Relaxed surfaces of Ir2Sn3 (P-3m1)

Miller indices refer to the conventional cell with roughly a = 4.5 Å, c = 5.6 Å. A slab's termination, or an adsorbate's site, needn't be the most stable one. Unless it was free, the lattice is the bulk crystal's, which may come from another functional.

A (0001) slab (6 Ir and 9 Sn atoms), relaxed in r2SCAN:
15
Lattice="4.5231 0 0 -2.2616 3.9171 0 0 0 29.4295" pbc="T T F"
Sn 0 2.611 7.081
Ir 2.262 1.306 8.351
Sn 0 0 8.977
Ir 0 2.611 10.088
Sn 2.262 1.306 11.046
Sn 0 2.611 12.768
Ir 2.262 1.306 13.792
Sn 0 0 14.715
Ir 0 2.611 15.638
Sn 2.262 1.306 16.661
Sn 0 2.611 18.384
Ir 2.262 1.306 19.342
Sn 0 0 20.452
Ir 0 2.611 21.079
Sn 2.262 1.306 22.349

A (01-11) slab (10 Ir and 15 Sn atoms), relaxed in r2SCAN:
25
Lattice="4.5231 0 0 -2.2616 6.8463 0 0 0 29.2343" pbc="T T F"
Sn 2.262 3.854 7.171
Ir 0 5.421 7.928
Sn 0 0.11 8.025
Ir 2.262 1.528 8.793
Sn 0 3.093 9.183
Sn 0 6.069 10.438
Ir 0 0.763 10.924
Sn 2.262 2.303 11.364
Ir 0 3.816 11.935
Sn 2.262 5.353 12.435
Sn 0 1.407 13.592
Ir 2.262 2.961 14.1
Sn 0 4.482 14.617
Ir 2.262 6.004 15.134
Sn 2.262 0.712 15.642
Sn 2.262 3.612 16.8
Ir 0 5.149 17.299
Sn 2.262 6.662 17.87
Ir 2.262 1.356 18.31
Sn 0 2.895 18.796
Sn 0 5.872 20.052
Ir 0 0.591 20.441
Sn 2.262 2.009 21.209
Ir 0 3.544 21.306
Sn 2.262 5.111 22.063

A (10-10) slab (16 Ir and 24 Sn atoms), relaxed in r2SCAN:
40
Lattice="7.2101 0 0 1.5352 7.0448 0 0 0 29.9886" pbc="T T F"
Sn 0.384 0.31 7.118
Sn 4.339 0.761 8.358
Sn 1.667 4.078 8.358
Ir 6.733 2.309 8.683
Ir 3.689 6.087 8.683
Sn 5.945 4.789 9.174
Ir 7.998 6.443 9.681
Ir 3.798 3.06 9.85
Sn 1.661 1.338 9.888
Sn 5.851 1.781 11.088
Sn 2.986 5.338 11.088
Sn 7.157 5.765 12.16
Ir 0.802 0.646 12.42
Sn 2.91 2.345 12.423
Ir 5.069 4.083 12.566
Ir 5.061 1.132 13.627
Ir 2.184 4.704 13.627
Sn 7.3 3.004 13.722
Sn 4.489 6.493 13.722
Sn 8.676 6.989 14.913
Sn 4.442 3.578 15.076
Sn 4.283 0.519 16.267
Sn 1.419 4.074 16.267
Ir 6.522 2.39 16.361
Ir 3.724 5.863 16.361
Ir 8.049 6.484 17.423
Sn 1.462 1.178 17.565
Ir 3.571 2.877 17.568
Sn 5.961 4.802 17.828
Sn 5.732 1.741 18.901
Sn 2.922 5.229 18.901
Ir 0.574 0.463 20.139
Sn 2.712 2.184 20.101
Ir 5.12 4.125 20.307
Sn 7.173 5.778 20.815
Ir 4.85 1.214 21.305
Ir 2.219 4.481 21.305
Sn 7.244 2.761 21.631
Sn 4.24 6.49 21.631
Sn 3.988 3.213 22.871

A (01-12) slab (12 Ir and 18 Sn atoms), relaxed in r2SCAN:
30
Lattice="4.5231 0 0 0 9.6386 0 0 0 25.8403" pbc="T T F"
Sn 0 0.062 6.992
Sn 0 3.197 6.963
Sn 0 6.457 7.195
Ir 2.262 1.533 7.439
Ir 2.262 8.173 7.419
Sn 2.262 3.281 9.386
Sn 2.262 6.463 9.404
Ir 0 4.857 9.535
Sn 2.262 0.012 9.615
Ir 0 1.635 9.568
Sn 0 0.008 11.721
Sn 0 3.136 11.832
Ir 2.262 4.768 11.813
Sn 0 6.39 11.758
Ir 2.262 7.981 11.762
Ir 0 1.513 14.027
Sn 2.262 3.145 14.009
Sn 2.262 6.273 14.12
Ir 0 7.938 14.078
Sn 2.262 9.529 14.083
Sn 0 6.269 16.225
Ir 2.262 1.423 16.305
Ir 2.262 4.645 16.273
Sn 0 9.456 16.437
Sn 0 3 16.454
Ir 0 4.747 18.401
Ir 0 7.746 18.421
Sn 2.262 9.462 18.645
Sn 2.262 6.219 18.848
Sn 2.262 3.083 18.877
